Relaxed structures: C2/m Ga2O3(100) on P-4m2 AlGaAs2(100) [zincblende (110)]

4 cells of Ga2O3(100) on 3 of AlGaAs2(100), with [001] along [001]; the film is strained by −1.4% and −2.3% in the plane and +2.3% along its normal. The learned potential PET-MAD placed the film on the substrate, for up to three pairs of terminations. DFT then relaxed up to 6 Å on each side of the interface, with the rest of the substrate held and the rest of the film rigid, and the same atoms of each slab alone.

The interface (18 Al, 36 As, 82 Ga and 96 O atoms), relaxed in r2SCAN+rVV10:
232
Lattice="0 5.6719 0 -11.9877 0 0 0 0 60.48" pbc="T T F"
As -9.993 4.082 6.884
As -5.997 4.082 6.884
As -2.001 4.082 6.884
Ga -7.995 5.254 7.576
Ga -3.999 5.254 7.576
Ga -0.003 5.254 7.576
Al -9.99 2.846 9.016
Al -5.994 2.846 9.016
Al -1.998 2.846 9.016
As -7.994 1.431 9.133
As -3.998 1.431 9.133
As -0.002 1.431 9.133
As -9.987 4.216 11.088
As -5.991 4.216 11.088
As -1.995 4.216 11.088
Ga -11.984 5.653 11.131
Ga -7.988 5.653 11.131
Ga -3.992 5.653 11.131
As -7.992 1.421 13.109
As -3.996 1.421 13.109
As 0 1.421 13.109
Al -9.99 2.836 13.109
Al -5.994 2.836 13.109
Al -1.998 2.836 13.109
Ga -7.992 0 15.107
Ga -3.996 0 15.107
Ga 0 0 15.107
As -9.99 4.251 15.107
As -5.994 4.251 15.107
As -1.998 4.251 15.107
As -7.992 1.421 17.105
As -3.996 1.421 17.105
As 0 1.421 17.105
Al -9.99 2.836 17.105
Al -5.994 2.836 17.105
Al -1.998 2.836 17.105
Ga -7.992 0 19.103
Ga -3.996 0 19.103
Ga 0 0 19.103
As -9.99 4.251 19.103
As -5.994 4.251 19.103
As -1.998 4.251 19.103
As -7.992 1.421 21.101
As -3.996 1.421 21.101
As 0 1.421 21.101
Al -9.99 2.836 21.101
Al -5.994 2.836 21.101
Al -1.998 2.836 21.101
Ga -7.992 0 23.099
Ga -3.996 0 23.099
Ga 0 0 23.099
As -9.99 4.251 23.099
As -5.994 4.251 23.099
As -1.998 4.251 23.099
As -7.97 1.454 25.041
As -3.993 1.425 25.075
As -0.02 1.455 25.054
Al -9.991 2.823 25.101
Al -5.966 2.863 25.142
Al -2.02 2.872 25.147
Ga -7.985 5.598 26.916
Ga -11.978 5.636 26.963
Ga -3.997 0.059 27.095
As -9.991 4.282 27.082
As -5.976 4.273 27.193
As -2.003 4.309 27.186
As -8.066 1.433 28.76
As -11.921 1.528 28.798
As -3.993 1.534 28.985
Al -9.95 2.836 29.04
Al -1.934 2.809 29.143
Al -6.119 2.769 29.164
O -9.866 2.764 30.889
O -6.624 2.817 30.95
O -1.547 2.779 30.949
Ga -11.669 0.957 31.128
Ga -8.581 1.078 31.127
O -10.092 5.606 31.24
O -1.259 5.632 31.3
O -7 0.041 31.36
Ga -2.741 1.153 31.443
O -4.154 5.521 31.477
Ga -5.523 1.19 31.572
O -4.118 2.447 31.601
Ga -10.06 4.042 32.203
Ga -7.019 4.104 32.225
Ga -1.184 4.055 32.229
Ga -4.109 4.017 32.465
O -11.622 1.317 33.116
O -8.589 1.339 33.157
O -11.606 4.006 33.187
O -8.553 4.037 33.232
O -2.587 1.236 33.389
O -5.656 4.031 33.431
O -2.556 4.018 33.42
O -5.635 1.261 33.463
Ga -10.111 1.263 34.192
Ga -1.049 1.249 34.337
Ga -7.19 1.257 34.384
Ga -4.089 1.263 34.441
Ga -11.585 4.14 35.198
Ga -8.608 4.151 35.212
O -10.105 5.371 35.162
O -10.105 2.763 35.338
Ga -5.626 4.202 35.303
Ga -2.581 4.191 35.298
O -1.043 5.373 35.311
O -7.151 2.784 35.434
O -1.058 2.77 35.411
O -7.163 5.383 35.351
O -4.097 5.371 35.377
O -4.096 2.802 35.452
O -11.596 3.925 37.261
O -8.6 3.925 37.261
O -5.603 3.925 37.261
O -2.606 3.925 37.261
O -11.597 1.35 37.36
O -8.6 1.35 37.36
O -5.603 1.35 37.36
O -2.606 1.35 37.36
Ga -10.098 2.553 37.432
Ga -7.101 2.553 37.432
Ga -4.104 2.553 37.432
Ga -1.107 2.553 37.432
Ga -11.597 5.463 38.306
Ga -8.6 5.463 38.306
Ga -5.603 5.463 38.306
Ga -2.606 5.463 38.306
O -10.1 2.688 39.382
O -7.103 2.688 39.382
O -4.106 2.688 39.382
O -1.109 2.688 39.382
O -10.098 5.432 39.365
O -7.101 5.432 39.365
O -4.105 5.432 39.365
O -1.108 5.432 39.365
Ga -11.598 2.658 40.441
Ga -8.602 2.658 40.441
Ga -5.605 2.658 40.441
Ga -2.608 2.658 40.441
Ga -10.1 5.569 41.314
Ga -7.103 5.569 41.314
Ga -4.106 5.569 41.314
Ga -1.109 5.569 41.314
O -11.599 1.099 41.387
O -8.602 1.099 41.387
O -5.605 1.099 41.387
O -2.608 1.099 41.387
O -11.599 4.195 41.486
O -8.602 4.195 41.486
O -5.605 4.195 41.486
O -2.608 4.195 41.486
O -10.098 5.349 43.341
O -7.101 5.349 43.341
O -4.104 5.349 43.341
O -1.107 5.349 43.341
O -10.098 2.774 43.441
O -7.101 2.774 43.441
O -4.104 2.774 43.441
O -1.107 2.774 43.441
Ga -11.597 3.976 43.513
Ga -8.6 3.976 43.513
Ga -5.603 3.976 43.513
Ga -2.606 3.976 43.513
Ga -10.098 1.214 44.386
Ga -7.101 1.214 44.386
Ga -4.104 1.214 44.386
Ga -1.108 1.214 44.386
O -11.597 1.184 45.445
O -8.6 1.184 45.445
O -5.603 1.184 45.445
O -2.606 1.184 45.445
O -11.598 4.112 45.462
O -8.602 4.112 45.462
O -5.605 4.112 45.462
O -2.608 4.112 45.462
Ga -10.1 4.082 46.522
Ga -7.103 4.082 46.522
Ga -4.106 4.082 46.522
Ga -1.109 4.082 46.522
Ga -11.599 1.32 47.395
Ga -8.602 1.32 47.395
Ga -5.605 1.32 47.395
Ga -2.608 1.32 47.395
O -10.1 2.522 47.467
O -7.103 2.522 47.467
O -4.106 2.522 47.467
O -1.11 2.522 47.467
O -10.101 5.619 47.566
O -7.104 5.619 47.566
O -4.107 5.619 47.566
O -1.11 5.619 47.566
O -11.6 1.096 49.408
O -8.603 1.096 49.408
O -5.606 1.096 49.408
O -2.609 1.096 49.408
O -11.601 4.213 49.481
O -8.604 4.213 49.481
O -5.607 4.213 49.481
O -2.61 4.213 49.481
Ga -10.102 5.403 49.612
Ga -7.105 5.403 49.612
Ga -4.108 5.403 49.612
Ga -1.111 5.403 49.612
Ga -11.599 2.648 50.392
Ga -8.602 2.648 50.392
Ga -5.605 2.648 50.392
Ga -2.608 2.648 50.392
O -10.1 2.619 51.43
O -7.103 2.619 51.43
O -4.106 2.619 51.43
O -1.109 2.619 51.43
O -10.1 5.495 51.576
O -7.103 5.495 51.576
O -4.106 5.495 51.576
O -1.109 5.495 51.576
Ga -11.599 5.485 52.661
Ga -8.602 5.485 52.661
Ga -5.605 5.485 52.661
Ga -2.608 5.485 52.661
Ga -10.102 2.642 53.33
Ga -7.105 2.642 53.33
Ga -4.108 2.642 53.33
Ga -1.111 2.642 53.33
O -11.601 1.401 53.61
O -8.604 1.401 53.61
O -5.607 1.401 53.61
O -2.61 1.401 53.61
O -11.599 3.886 53.59
O -8.602 3.886 53.59
O -5.605 3.886 53.59
O -2.608 3.886 53.59

The strained slab of C2/m Ga2O3(100) alone (64 Ga and 96 O atoms), relaxed in r2SCAN+rVV10:
160
Lattice="0 5.6719 0 -11.9877 0 0 0 0 35.84" pbc="T T F"
O -10.094 2.489 6.733
O -7.097 2.489 6.733
O -4.101 2.489 6.733
O -1.104 2.489 6.733
O -10.094 0.001 6.753
O -7.097 0.001 6.753
O -4.101 0.001 6.753
O -1.104 0.002 6.753
Ga -11.593 1.248 6.999
Ga -8.596 1.248 6.999
Ga -5.599 1.248 6.999
Ga -2.602 1.248 6.999
Ga -10.094 4.076 7.683
Ga -7.098 4.076 7.683
Ga -4.101 4.076 7.683
Ga -1.104 4.076 7.683
O -11.593 4.065 8.764
O -8.596 4.066 8.764
O -5.599 4.066 8.764
O -2.602 4.065 8.764
O -11.593 1.272 8.898
O -8.596 1.272 8.898
O -5.599 1.272 8.898
O -2.602 1.272 8.898
Ga -10.094 1.241 9.934
Ga -7.097 1.241 9.934
Ga -4.101 1.241 9.934
Ga -1.103 1.241 9.934
Ga -11.593 4.157 10.729
Ga -8.596 4.157 10.729
Ga -5.599 4.157 10.729
Ga -2.602 4.157 10.729
O -10.094 5.348 10.842
O -7.097 5.348 10.842
O -4.101 5.348 10.842
O -1.104 5.348 10.842
O -10.094 2.793 10.923
O -7.097 2.793 10.923
O -4.101 2.793 10.923
O -1.104 2.793 10.923
O -11.593 3.941 12.768
O -8.596 3.941 12.768
O -5.599 3.941 12.768
O -2.602 3.941 12.768
O -11.593 1.365 12.867
O -8.596 1.365 12.867
O -5.599 1.365 12.867
O -2.602 1.365 12.867
Ga -10.094 2.568 12.939
Ga -7.098 2.568 12.939
Ga -4.101 2.568 12.939
Ga -1.104 2.568 12.939
Ga -11.593 5.478 13.812
Ga -8.596 5.478 13.812
Ga -5.599 5.478 13.812
Ga -2.602 5.478 13.812
O -10.096 2.703 14.888
O -7.099 2.703 14.888
O -4.103 2.703 14.888
O -1.105 2.703 14.888
O -10.095 5.447 14.872
O -7.098 5.447 14.872
O -4.101 5.447 14.872
O -1.104 5.447 14.872
Ga -11.595 2.674 15.948
Ga -8.598 2.674 15.948
Ga -5.601 2.674 15.948
Ga -2.604 2.674 15.948
Ga -10.096 5.584 16.821
Ga -7.1 5.584 16.821
Ga -4.103 5.584 16.821
Ga -1.106 5.584 16.821
O -11.595 1.114 16.893
O -8.598 1.114 16.893
O -5.601 1.114 16.893
O -2.604 1.114 16.893
O -11.595 4.21 16.992
O -8.598 4.21 16.992
O -5.601 4.21 16.992
O -2.605 4.21 16.992
O -10.094 5.364 18.848
O -7.097 5.364 18.848
O -4.1 5.364 18.848
O -1.103 5.364 18.848
O -10.094 2.789 18.947
O -7.097 2.789 18.947
O -4.101 2.789 18.947
O -1.104 2.789 18.947
Ga -11.593 3.991 19.019
Ga -8.596 3.991 19.019
Ga -5.599 3.991 19.019
Ga -2.602 3.991 19.019
Ga -10.095 1.23 19.892
Ga -7.098 1.23 19.892
Ga -4.101 1.23 19.892
Ga -1.104 1.23 19.892
O -11.593 1.199 20.952
O -8.596 1.199 20.952
O -5.599 1.199 20.952
O -2.602 1.199 20.952
O -11.595 4.127 20.968
O -8.598 4.127 20.968
O -5.601 4.127 20.968
O -2.604 4.127 20.968
Ga -10.096 4.097 22.028
Ga -7.099 4.097 22.028
Ga -4.103 4.097 22.028
Ga -1.105 4.097 22.028
Ga -11.595 1.335 22.901
Ga -8.598 1.335 22.901
Ga -5.601 1.335 22.901
Ga -2.604 1.335 22.901
O -10.097 2.538 22.973
O -7.1 2.538 22.973
O -4.103 2.538 22.973
O -1.106 2.538 22.973
O -10.097 5.634 23.073
O -7.1 5.634 23.073
O -4.103 5.634 23.073
O -1.106 5.634 23.073
O -11.596 1.111 24.914
O -8.599 1.111 24.914
O -5.602 1.111 24.914
O -2.605 1.111 24.914
O -11.597 4.228 24.987
O -8.6 4.228 24.987
O -5.603 4.228 24.987
O -2.606 4.228 24.987
Ga -10.098 5.419 25.119
Ga -7.101 5.419 25.119
Ga -4.105 5.419 25.119
Ga -1.108 5.419 25.119
Ga -11.595 2.664 25.898
Ga -8.598 2.664 25.898
Ga -5.601 2.664 25.898
Ga -2.604 2.664 25.898
O -10.096 2.634 26.936
O -7.1 2.634 26.936
O -4.103 2.634 26.936
O -1.106 2.634 26.936
O -10.096 5.511 27.083
O -7.099 5.511 27.083
O -4.103 5.511 27.083
O -1.105 5.511 27.083
Ga -11.595 5.5 28.168
Ga -8.598 5.5 28.168
Ga -5.601 5.5 28.168
Ga -2.604 5.5 28.168
Ga -10.098 2.657 28.837
Ga -7.101 2.657 28.837
Ga -4.104 2.657 28.837
Ga -1.107 2.657 28.837
O -11.597 1.416 29.116
O -8.6 1.416 29.116
O -5.603 1.416 29.116
O -2.606 1.416 29.116
O -11.595 3.901 29.097
O -8.598 3.901 29.097
O -5.601 3.901 29.097
O -2.604 3.901 29.097

The interface (18 Al, 36 As, 82 Ga and 96 O atoms), relaxed in r2SCAN+rVV10:
232
Lattice="0 5.6719 0 -11.9877 0 0 0 0 60.48" pbc="T T F"
As -8.001 1.241 6.629
As -4.005 1.241 6.629
As -0.009 1.241 6.629
Al -9.998 2.427 7.286
Al -6.002 2.427 7.286
Al -2.006 2.427 7.286
Ga -7.992 0.022 8.777
Ga -3.996 0.022 8.777
Ga 0 0.022 8.777
As -9.991 4.26 8.868
As -5.995 4.26 8.868
As -1.999 4.26 8.868
As -7.995 1.405 10.843
As -3.999 1.405 10.843
As -0.003 1.405 10.843
Al -9.992 2.828 10.869
Al -5.996 2.828 10.869
Al -2 2.828 10.869
Ga -7.992 0 12.854
Ga -3.996 0 12.854
Ga 0 0 12.854
As -9.99 4.251 12.854
As -5.994 4.251 12.854
As -1.998 4.251 12.854
As -7.992 1.421 14.852
As -3.996 1.421 14.852
As 0 1.421 14.852
Al -9.99 2.836 14.852
Al -5.994 2.836 14.852
Al -1.998 2.836 14.852
Ga -7.992 0 16.85
Ga -3.996 0 16.85
Ga 0 0 16.85
As -9.99 4.251 16.85
As -5.994 4.251 16.85
As -1.998 4.251 16.85
As -7.992 1.421 18.848
As -3.996 1.421 18.848
As 0 1.421 18.848
Al -9.99 2.836 18.848
Al -5.994 2.836 18.848
Al -1.998 2.836 18.848
Ga -7.992 0 20.846
Ga -3.996 0 20.846
Ga 0 0 20.846
As -9.99 4.251 20.846
As -5.994 4.251 20.846
As -1.998 4.251 20.846
As -7.992 1.421 22.844
As -3.996 1.421 22.844
As 0 1.421 22.844
Al -9.99 2.836 22.844
Al -5.994 2.836 22.844
Al -1.998 2.836 22.844
As -9.981 4.243 24.843
As -2.002 4.26 24.817
Ga -11.981 5.664 24.825
Ga -4.017 5.656 24.818
Ga -7.996 0.015 24.895
As -6.017 4.238 24.86
As -11.982 1.461 26.809
As -4.031 1.477 26.783
Al -2.013 2.848 26.814
Al -9.938 2.831 26.852
Al -6.069 2.829 26.88
As -8.002 1.376 26.98
Ga -0.015 5.332 28.413
Ga -3.999 5.378 28.395
As -9.986 4.124 28.885
As -2.041 4.112 28.884
As -6.014 4.187 28.9
Ga -8.025 5.521 28.986
O -8.011 5.568 31.027
O -7.751 2.888 31.435
O -4.638 5.178 31.446
O -4.608 2.602 31.475
Ga -6.071 3.83 31.457
Ga -9.338 4.034 31.537
O -10.866 5.264 31.517
O -10.79 2.714 31.561
O -1.699 2.661 31.601
O -1.728 5.2 31.59
Ga -3.167 3.902 31.741
Ga -0.265 3.944 31.822
Ga -7.791 1.247 32.31
Ga -4.726 1.046 32.454
Ga -10.764 1.141 32.493
Ga -1.742 1.091 32.539
O -6.301 1.103 33.398
O -6.22 4.022 33.44
O -9.212 1.154 33.475
O -9.231 4.076 33.497
O -3.263 1.072 33.565
O -0.245 1.107 33.596
O -3.23 3.96 33.642
O -0.246 3.988 33.703
Ga -7.714 3.995 34.509
Ga -10.676 3.989 34.635
Ga -4.78 3.97 34.59
Ga -1.754 3.967 34.716
Ga -9.216 1.226 35.443
Ga -6.264 1.207 35.418
Ga -3.261 1.22 35.485
Ga -0.234 1.239 35.501
O -7.726 2.444 35.484
O -4.784 2.406 35.52
O -10.697 2.427 35.563
O -1.758 2.403 35.622
O -7.729 5.512 35.604
O -4.777 5.509 35.624
O -10.704 5.531 35.65
O -1.755 5.527 35.678
O -9.237 0.992 37.487
O -6.24 0.992 37.487
O -3.243 0.992 37.487
O -0.246 0.992 37.487
O -9.237 4.089 37.586
O -6.24 4.089 37.586
O -3.244 4.089 37.586
O -0.247 4.089 37.586
Ga -10.736 5.291 37.659
Ga -7.739 5.291 37.659
Ga -4.742 5.291 37.659
Ga -1.745 5.291 37.659
Ga -9.238 2.529 38.532
Ga -6.241 2.529 38.532
Ga -3.244 2.529 38.532
Ga -0.247 2.529 38.532
O -10.736 2.499 39.591
O -7.739 2.499 39.591
O -4.742 2.499 39.591
O -1.745 2.499 39.591
O -10.738 5.427 39.608
O -7.741 5.427 39.608
O -4.744 5.427 39.608
O -1.747 5.427 39.608
Ga -9.239 5.397 40.667
Ga -6.242 5.397 40.667
Ga -3.245 5.397 40.667
Ga -0.248 5.397 40.667
Ga -10.738 2.635 41.54
Ga -7.741 2.635 41.54
Ga -4.744 2.635 41.54
Ga -1.747 2.635 41.54
O -9.24 3.837 41.613
O -6.243 3.837 41.613
O -3.246 3.837 41.613
O -0.249 3.837 41.613
O -9.24 1.262 41.712
O -6.243 1.262 41.712
O -3.246 1.262 41.712
O -0.249 1.262 41.712
O -10.736 2.416 43.567
O -7.739 2.416 43.567
O -4.742 2.416 43.567
O -1.745 2.416 43.567
Ga -9.238 1.043 43.739
Ga -6.24 1.043 43.739
Ga -3.244 1.043 43.739
Ga -0.247 1.043 43.739
O -10.736 5.512 43.667
O -7.739 5.512 43.667
O -4.742 5.512 43.667
O -1.745 5.512 43.667
Ga -10.736 3.953 44.612
Ga -7.739 3.953 44.612
Ga -4.742 3.953 44.612
Ga -1.745 3.953 44.612
O -9.239 1.178 45.688
O -6.242 1.178 45.688
O -3.245 1.178 45.688
O -0.248 1.178 45.688
O -9.238 3.922 45.671
O -6.241 3.922 45.671
O -3.244 3.922 45.671
O -0.247 3.922 45.671
Ga -10.738 1.149 46.748
Ga -7.741 1.149 46.748
Ga -4.744 1.149 46.748
Ga -1.747 1.149 46.748
Ga -9.239 4.059 47.621
Ga -6.242 4.059 47.621
Ga -3.246 4.059 47.621
Ga -0.249 4.059 47.621
O -10.738 5.261 47.693
O -7.741 5.261 47.693
O -4.744 5.261 47.693
O -1.747 5.261 47.693
O -10.738 2.686 47.792
O -7.741 2.686 47.792
O -4.745 2.686 47.792
O -1.748 2.686 47.792
O -9.24 3.835 49.634
O -6.244 3.835 49.634
O -3.247 3.835 49.634
O -0.25 3.835 49.634
O -9.241 1.28 49.707
O -6.244 1.28 49.707
O -3.248 1.28 49.707
O -0.251 1.28 49.707
Ga -10.74 2.47 49.838
Ga -7.743 2.47 49.838
Ga -4.746 2.47 49.838
Ga -1.749 2.47 49.838
Ga -9.239 5.387 50.618
Ga -6.242 5.387 50.618
Ga -3.246 5.387 50.618
Ga -0.249 5.387 50.618
O -10.738 5.357 51.656
O -7.741 5.357 51.656
O -4.744 5.357 51.656
O -1.747 5.357 51.656
O -10.738 2.562 51.802
O -7.741 2.562 51.802
O -4.744 2.562 51.802
O -1.747 2.562 51.802
Ga -9.24 2.552 52.887
Ga -6.243 2.552 52.887
Ga -3.246 2.552 52.887
Ga -0.249 2.552 52.887
Ga -10.739 5.38 53.556
Ga -7.742 5.38 53.556
Ga -4.745 5.38 53.556
Ga -1.748 5.38 53.556
O -9.239 0.953 53.816
O -6.243 0.953 53.816
O -3.246 0.953 53.816
O -0.249 0.953 53.816
O -9.241 4.139 53.836
O -6.244 4.139 53.836
O -3.248 4.139 53.836
O -0.251 4.139 53.836
